Relaxed point defects in ZnAlPSe (R3m)

Each is one defect in a periodic cell, named by the atoms that it adds and removes. Nearby atoms may have rearranged, and its site needn't be the most stable one. Unless it was free, the lattice is the bulk crystal's, which may come from another functional.

C in place of one P atom (Al12CP11Se12Zn12, charge -1), relaxed in HSE06:
48
Lattice="-7.8487 2.2657 -6.4458 -1.9622 -7.93 -6.4458 -9.8109 1.1329 6.4458" pbc="T T T"
Zn -9.816 -5.668 -12.529
C -9.81 -5.665 -10.491
Al -9.809 -3.737 -9.954
Se -9.812 -3.422 -7.475
Se -3.87 -6.825 -7.386
Se -13.727 -3.403 -7.428
Se -5.892 -3.401 -7.419
Se -7.849 0.061 -7.388
Zn -7.884 -4.552 -6.453
Zn -11.75 -4.547 -6.456
Zn -3.938 -4.549 -6.454
Zn -9.793 -1.159 -6.487
Zn -5.911 -1.134 -6.455
Zn -15.702 -4.514 -6.442
P -3.879 -4.579 -4.105
P -15.777 -4.545 -4.09
P -11.79 -4.514 -4.1
P -7.87 -4.543 -4.096
P -17.711 -1.196 -4.09
P -13.727 -1.129 -4.116
P -9.775 -1.053 -4.13
P -5.904 -1.07 -4.106
P -11.685 2.258 -4.13
Al -9.513 1.304 -3.526
Al -6.178 1.302 -3.509
Al -13.771 -5.655 -3.383
Al -9.838 -5.682 -3.371
Al -5.873 -5.669 -3.436
Al -15.704 -2.27 -3.421
Al -7.846 -2.251 -3.437
Al -3.929 -2.269 -3.436
Al -11.73 -2.221 -3.416
Al -13.674 1.146 -3.418
Se -11.763 -2.261 -0.976
Se -7.85 -2.256 -0.983
Se -3.917 -2.259 -0.995
Se -13.728 1.141 -0.977
Se -9.781 1.149 -1.04
Se -5.906 1.145 -1.029
Se -9.861 -5.695 -0.923
Zn -9.799 -3.414 0.004
Zn -5.886 -3.397 -0.028
Zn -11.743 0.02 -0.041
Zn -7.85 0.028 -0.012
Zn -3.935 0.03 -0.041
P -11.764 0.006 2.321
P -7.841 -0.025 2.345
Al -9.821 -1.169 3.061

C in place of one P atom (Al12CP11Se12Zn12, atomic moments summing to 0.7 μB), relaxed in HSE06:
48
Lattice="-7.8487 2.2657 -6.4458 -1.9622 -7.93 -6.4458 -9.8109 1.1329 6.4458" pbc="T T T"
Zn -9.818 -5.671 -12.533
C -9.808 -5.664 -10.49
Al -9.82 -3.737 -9.955
Se -9.802 -3.415 -7.468
Se -3.861 -6.822 -7.379
Se -13.724 -3.401 -7.424
Se -5.889 -3.399 -7.41
Se -7.841 0.066 -7.382
Zn -11.755 -4.55 -6.466
Zn -7.882 -4.549 -6.455
Zn -3.936 -4.548 -6.462
Zn -9.795 -1.156 -6.493
Zn -5.909 -1.135 -6.461
Zn -15.704 -4.516 -6.445
P -3.878 -4.579 -4.108
P -15.776 -4.545 -4.085
P -11.786 -4.514 -4.104
P -7.871 -4.543 -4.095
P -17.707 -1.196 -4.084
P -13.727 -1.127 -4.121
P -9.775 -1.057 -4.13
P -5.9 -1.069 -4.107
P -11.684 2.26 -4.129
Al -9.519 1.299 -3.54
Al -6.184 1.293 -3.509
Al -13.774 -5.66 -3.386
Al -9.844 -5.687 -3.373
Al -5.88 -5.67 -3.439
Al -15.705 -2.273 -3.415
Al -7.85 -2.255 -3.44
Al -3.935 -2.274 -3.43
Al -11.74 -2.225 -3.416
Al -13.68 1.142 -3.418
Se -11.754 -2.254 -0.968
Se -7.849 -2.255 -0.979
Se -3.911 -2.255 -0.984
Se -13.721 1.146 -0.97
Se -9.775 1.152 -1.039
Se -5.895 1.151 -1.021
Se -9.853 -5.691 -0.917
Zn -9.803 -3.415 0.002
Zn -5.889 -3.398 -0.034
Zn -11.743 0.021 -0.043
Zn -7.853 0.023 -0.022
Zn -3.934 0.028 -0.045
P -11.767 0.006 2.323
P -7.84 -0.025 2.341
Al -9.83 -1.169 3.058

C in place of one P atom (Al12CP11Se12Zn12, charge +1), relaxed in HSE06:
48
Lattice="-7.8487 2.2657 -6.4458 -1.9622 -7.93 -6.4458 -9.8109 1.1329 6.4458" pbc="T T T"
C -9.612 -5.782 -9.71
Al -9.721 -3.719 -9.692
Se -8.582 -6.362 -7.908
Se -3.99 -6.728 -7.459
Se -5.869 -3.48 -7.436
Se -13.728 -3.369 -7.437
Se -7.847 -0.068 -7.435
Se -9.893 -3.235 -7.319
Zn -15.632 -4.568 -6.515
Zn -7.936 -4.403 -6.481
Zn -11.793 -4.488 -6.404
Zn -3.893 -4.491 -6.363
Zn -9.889 -1.005 -6.369
P -7.813 -4.566 -4.153
P -15.704 -4.543 -4.186
P -5.856 -1.187 -4.154
P -11.759 -4.508 -4.067
P -17.68 -1.258 -4.08
P -13.696 -1.149 -4.106
P -3.795 -4.645 -4.04
P -9.746 -1.021 -4.038
P -11.591 2.238 -3.992
Al -5.96 1.145 -3.726
Al -13.75 -5.675 -3.489
Al -9.78 -5.683 -3.475
Al -5.828 -5.66 -3.425
Al -15.66 -2.289 -3.431
Al -7.835 -2.286 -3.438
Al -3.871 -2.324 -3.424
Al -11.709 -2.222 -3.385
Al -13.639 1.112 -3.424
Al -9.469 1.224 -3.195
Se -9.733 -5.626 -1.012
Se -11.769 -2.278 -0.955
Se -7.863 -2.254 -0.988
Se -4.006 -2.222 -0.985
Se -13.776 1.111 -1.001
Se -9.971 1.159 -0.841
Zn -9.815 -3.375 0.029
Zn -5.943 -3.399 0.009
Zn -15.68 -0.095 -0.041
Zn -11.886 -0.047 0.027
Zn -7.993 0.007 -0.03
Zn -3.58 -0.198 0.186
P -7.786 -0.043 2.308
P -11.737 -0.037 2.362
Al -9.771 -1.227 2.988
Zn -9.796 1.143 5.701
